Relaxed crystal structures

AgFeV2O7 (P-1), relaxed in r2SCAN+U:
{"group": "P-1", "cell": {"a": 5.617, "b": 7.456, "c": 7.65, "alpha": 64.89, "beta": 89.55, "gamma": 78.83}, "sites": [["Ag", "2i", 0.1682, 0.3363, 0.4601], ["Fe", "2i", 0.1756, 0.3182, 0.9756], ["V", "2i", 0.2975, 0.7817, 0.2467], ["V", "2i", 0.3053, 0.7767, 0.7127], ["O", "2i", 0.08, 0.6544, 0.2271], ["O", "2i", 0.1018, 0.635, 0.8605], ["O", "2i", 0.2087, 0.0156, 0.6609], ["O", "2i", 0.2238, 0.0241, 0.0899], ["O", "2i", 0.3215, 0.7516, 0.4894], ["O", "2i", 0.4114, 0.3013, 0.1749], ["O", "2i", 0.4287, 0.329, 0.794]]}

K2MnV2O7 (P-421m), relaxed in r2SCAN+U:
{"group": "P-42_1m", "cell": {"a": 8.607, "c": 5.527}, "sites": [["K", "4e", 0.1612, 0.6612, 0.4904], ["Mn", "2a", 0, 0, 0], ["V", "4e", 0.3597, 0.8597, 0.0566], ["O", "2c", 0, 0.5, 0.8401], ["O", "4e", 0.3549, 0.8549, 0.7582], ["O", "8f", 0.0877, 0.1852, 0.8215]]}

VO(SO4) (P4/n), relaxed in r2SCAN+U:
{"group": "P4/n", "origin": 2, "cell": {"a": 6.266, "c": 4.05}, "sites": [["V", "2c", 0.25, 0.25, 0.1184], ["S", "2a", 0.25, 0.75, 0], ["O", "2c", 0.25, 0.25, 0.7257], ["O", "8g", 0.0623, 0.7137, 0.787]]}

VPO4 (Cmcm), relaxed in r2SCAN+U:
{"group": "Cmcm", "cell": {"a": 5.25, "b": 7.811, "c": 6.296}, "sites": [["V", "4a", 0, 0, 0], ["P", "4c", 0, 0.3504, 0.25], ["O", "8f", 0, 0.2438, 0.0483], ["O", "8g", 0.2431, 0.4659, 0.25]]}

LiV(PO4)F (P-1), relaxed in r2SCAN+U:
{"group": "P-1", "cell": {"a": 5.157, "b": 5.307, "c": 7.282, "alpha": 106.8, "beta": 108.91, "gamma": 97.96}, "sites": [["Li", "2i", 0.268, 0.6173, 0.1886], ["V", "1a", 0, 0, 0], ["V", "1b", 0, 0, 0.5], ["P", "2i", 0.3217, 0.6403, 0.7648], ["O", "2i", 0.1236, 0.6623, 0.8878], ["O", "2i", 0.2487, 0.7847, 0.6096], ["O", "2i", 0.3101, 0.3405, 0.6581], ["O", "2i", 0.3685, 0.2424, 0.0782], ["F", "2i", 0.1357, 0.9297, 0.2649]]}
